Relaxed crystal structures

LiSiN (Cmcm), relaxed in r2SCAN+rVV10:
{"group": "Cmcm", "cell": {"a": 2.85, "b": 11.371, "c": 3.953}, "sites": [["Li", "4c", 0, 0.2906, 0.25], ["Si", "4c", 0, 0.0614, 0.25], ["N", "4c", 0, 0.6517, 0.25]]}

LiSiO (P-3m1), relaxed in r2SCAN+rVV10:
{"group": "P-3m1", "cell": {"a": 3.671, "c": 6.51}, "sites": [["Li", "2d", "1/3", "2/3", 0.615], ["Si", "2d", "1/3", "2/3", 0.072], ["O", "2d", "1/3", "2/3", 0.3259]]}

LiSiN (P63mc), relaxed in r2SCAN+rVV10:
{"group": "P6_3mc", "cell": {"a": 2.809, "c": 9.404}, "sites": [["Li", "2a", 0, 0, 0], ["Si", "2b", "1/3", "2/3", 0.7468], ["N", "2b", "1/3", "2/3", 0.1558]]}
